Relaxed surfaces of Ag2In2GeSe6 (Cc)

Miller indices refer to the conventional cell with roughly a = 12.7 Å, b = 7.5 Å, c = 12.6 Å, beta = 109.5°. A slab's termination, or an adsorbate's site, needn't be the most stable one. Unless it was free, the lattice is the bulk crystal's, which may come from another functional.

A (110) slab (8 Ag, 4 Ge, 8 In and 24 Se atoms), relaxed in r2SCAN+rVV10 with the first 17 atoms held:
44
Lattice="7.403 0 0 3.6866 12.1587 0 0 0 27.0553" pbc="T T F"
Se 2.681 5.644 11.647
In 8.831 7.95 11.588
Se 0.709 1.584 12.184
Se 4.393 2.083 12.212
Se 6.34 8.131 12.384
Se 10.165 10.031 12.441
Ag 1.73 3.85 13.44
Ag 8.597 11.93 13.484
Se 6.507 4.509 13.571
Ge 6.483 6.735 14.262
Ag 4.268 9.719 14.6
Se 6.552 11.108 15.035
Se 6.601 1.172 15.209
Se 8.503 7.234 15.306
Se 4.5 7.072 15.437
Se 2.907 3.349 15.762
In 5.531 3.512 15.781
Se 2.996 5.521 7.329
Ge 2.917 7.545 8.278
Se 6.549 0.27 8.639
Se 4.767 8.756 8.645
Se 2.699 2.236 8.773
Se 8.226 8.208 8.972
Ag 8.371 10.823 9.207
Se 6.504 4.519 9.278
In 1.685 4.532 9.461
In 3.991 10.756 10.233
In 6.268 2.192 10.386
Ge 2.631 1.294 10.885
Se 6.486 11.11 10.926
Ag 5.329 5.93 11.14
In 7.757 9.372 16.614
In 2.603 0.954 16.705
Se 10.249 10.084 17.058
Ag 1.701 5.455 17.249
Ge 6.345 0.258 17.348
Se 6.723 4.428 17.854
In 5.226 6.603 17.978
Se 4.44 0.82 18.632
Se 0.828 0.852 18.659
Ag 5.225 10.56 18.734
Ag 4.176 3.416 18.832
Se 6.725 8.575 18.847
Se 3.231 5.77 19.304

A (010) slab (12 Ag, 6 Ge, 12 In and 36 Se atoms), relaxed in r2SCAN+rVV10 with the first 32 atoms held:
66
Lattice="12.7053 0 0 -4.2962 12.0121 0 0 0 25.9306" pbc="T T F"
Ge 1.974 3.278 10.984
Se 6.179 4.707 10.967
Se 1.721 5.593 11.047
Se 10.401 6.142 11.006
Se 4.055 8.351 10.957
Se 5.926 11.599 11.127
Se 6.197 0.136 11.167
Se -0.15 2.345 11.216
Ge 6.178 9.284 11.189
Se -2.322 10.714 11.206
Ag 7.559 2.428 11.37
In 3.818 0.253 12.247
Ag 4.186 5.989 12.281
In 2.818 10.07 12.49
Se 3.268 2.742 12.864
Se 0.889 8.322 12.908
Se 7.242 8.322 13.023
Se 9.621 2.742 13.067
In -3.535 10.07 13.441
Ag 10.539 5.989 13.649
In 10.17 0.253 13.684
Ag 1.206 2.428 14.561
Se 6.203 2.345 14.715
Ge -0.175 9.284 14.742
Se 4.031 10.714 14.725
Se 12.549 0.136 14.764
Se -0.427 11.599 14.804
Ge 8.326 3.278 14.946
Se 8.074 5.593 14.884
Se 4.049 6.142 14.924
Se -0.174 4.707 14.963
Se -2.298 8.351 14.973
Se 6.148 2.407 7.156
Se 3.8 5.921 7.284
Se 8.329 5.676 7.381
Se -0.106 4.466 7.469
Ge 8.019 3.474 7.792
Se 0.306 8.515 8.203
Ag 5.416 7.51 8.279
In 1.455 6.243 8.462
In 4.778 4.047 8.769
Se 3.061 2.182 9.227
Se 9.397 2.304 9.158
Se 7.42 8.739 9.238
In -1.351 4.096 9.607
Ag 1.327 10.273 9.575
In 8.048 6.261 9.967
Ag 8.382 11.97 10.375
Ag -0.781 8.396 10.583
Ag 5.572 8.396 15.348
Ag 2.029 11.97 15.556
In 1.696 6.261 15.963
In 5.002 4.096 16.323
Ag 7.679 10.273 16.356
Se 9.413 2.182 16.704
Se 1.068 8.739 16.693
Se 3.045 2.304 16.773
In 11.131 4.047 17.161
In 7.807 6.243 17.468
Ag -0.936 7.51 17.652
Se 6.659 8.515 17.728
Ge 1.666 3.474 18.138
Se 6.247 4.466 18.461
Se 1.976 5.676 18.55
Se 10.152 5.921 18.647
Se -0.205 2.407 18.774

A (110) slab (8 Ag, 4 Ge, 8 In and 24 Se atoms), relaxed in r2SCAN+rVV10 with the first 20 atoms held:
44
Lattice="7.403 0 0 3.6866 12.1587 0 0 0 28.2416" pbc="T T F"
In 4.043 10.601 11.404
In 6.258 2.092 11.556
Se 6.574 11.127 11.791
Ag 5.135 6.342 11.966
Ge 2.629 1.265 12.09
Se 2.681 5.644 12.833
In 8.831 7.95 12.774
Se 0.709 1.584 13.37
Se 4.393 2.083 13.399
Se 6.34 8.131 13.571
Se 10.165 10.031 13.627
Ag 1.73 3.85 14.627
Ag 8.597 11.93 14.671
Se 6.507 4.509 14.757
Ge 6.483 6.735 15.448
Ag 4.268 9.719 15.787
Se 6.552 11.108 16.221
Se 6.601 1.172 16.395
Se 8.503 7.234 16.493
Se 4.5 7.072 16.623
Se 9.085 9.644 7.401
Se 2.564 5.777 8.176
Ge 9.711 8.097 8.918
Ag 4.781 5.275 9.234
Ag 8.019 10.71 9.586
Se 6.495 0.148 9.929
Se 2.744 2.36 10.021
Se 4.37 8.365 10.101
Se 7.86 7.904 10.403
In 1.817 4.762 10.484
Se 6.611 4.511 10.765
Se 2.861 3.291 16.93
In 5.461 3.46 16.885
In 7.932 9.525 17.732
Ag 8.465 4.942 17.828
In 2.699 0.912 17.96
Se 10.419 10.054 18.222
Ge 6.406 0.234 18.53
In 5.968 6.702 18.717
Se 6.374 4.257 19.239
Se 4.523 0.656 19.812
Se 0.877 0.821 19.878
Ag 5.308 10.533 19.9
Se 6.944 8.64 20.035

A (11-1) slab (8 Ag, 4 Ge, 8 In and 24 Se atoms), relaxed in r2SCAN+rVV10 with the first 19 atoms held:
44
Lattice="7.403 0 0 0.0977 12.7136 0 0 0 24.6164" pbc="T T F"
Ge 2.629 5.913 10.31
Ge 6.483 12.329 10.476
Se 4.393 7.277 11.033
Se 6.507 10.057 10.993
Se 1.002 0.571 11.13
In 0.356 3.127 11.131
Se 2.887 3.775 11.203
Ag 1.73 9.421 11.211
Se 4.403 0.497 11.324
Se 0.709 6.83 11.259
Se 6.478 3.748 13.341
Ag 4.911 5.914 13.293
In 5.531 10.302 13.406
Se 2.907 10.151 13.471
In 5.145 1.519 13.646
Ag 1.546 12.436 13.752
Se 6.601 7.99 14.083
Se 2.653 2.075 14.244
Se 6.495 12.267 14.852
Se 2.882 1.582 7.09
Se 6.501 7.801 7.389
Ag 1.481 3.557 7.907
Se 2.713 6.014 7.935
Se 6.468 12.435 8.095
Ag 5.431 9.948 8.341
In 1.398 8.261 8.369
In 1.663 12.644 8.432
Se 6.448 3.72 8.928
Se 2.851 10.304 8.883
Ag 4.067 2.338 9.271
In 6.179 6.239 9.477
Se 2.69 6.052 14.672
Ag 0.511 4.446 15.546
In 2.573 8.497 15.554
Ge 6.385 8.084 16.443
Ag 4.501 11.505 16.394
Ge 3.053 1.816 16.64
Se 5.352 2.498 16.575
In 4.125 4.855 16.564
Se 0.783 9.33 17.2
Se 6.393 5.89 17.285
Se 4.448 9.067 17.306
Se 2.382 12.53 17.345
Se 2.032 3.709 17.675

A (111) slab (8 Ag, 4 Ge, 8 In and 24 Se atoms), relaxed in r2SCAN+rVV10 with the first 19 atoms held:
44
Lattice="7.403 0 0 -0.1274 14.7608 0 0 0 26.4365" pbc="T T F"
Se 6.474 9.81 10.901
Se 6.379 13.527 10.864
Se 6.574 6.016 11.044
Se 6.34 2.545 11.357
Se 2.762 4.235 12.228
In 2.542 8.935 12.18
Ge 6.316 7.959 12.305
Se 2.78 11.535 12.34
Ge 6.483 0.476 12.448
In 5.403 11.673 12.428
Se 1.1 0.475 13.605
Se 4.396 7.694 13.597
Se 4.5 0.273 13.653
Se 0.677 8.132 13.839
Ag 4.268 3.021 14.041
Ag 1.194 5.498 13.989
Ag 1.418 12.592 14.384
Se 6.367 11.588 14.866
Se 6.552 4.087 15.032
Ge 2.382 5.158 7.137
Se 4.476 4.498 8.208
Se 0.641 3.976 8.272
Ag 1.033 6.297 9.26
Se 2.531 0.592 9.47
Ag 4.46 2.248 9.593
Se 2.855 7.977 9.801
In 1.442 2.651 10.448
In 4.023 5.703 10.445
Ag 1.687 13.491 11.04
Ag 5.079 9.341 15.549
In 0.339 1.845 15.718
In 4.945 13.568 15.756
Se 2.887 6.264 16.163
Se 2.804 2.487 16.373
In 1.327 8.35 16.587
Se 2.646 12.545 16.732
Se 3.134 10.219 17.115
Se 6.6 0.175 17.391
In 6.366 5.315 17.358
Se 6.39 7.938 17.47
Ge 2.564 4.474 17.684
Ag 5.15 2.111 18.025
Se 4.525 4.382 19.02
Se 0.739 4.482 19.074
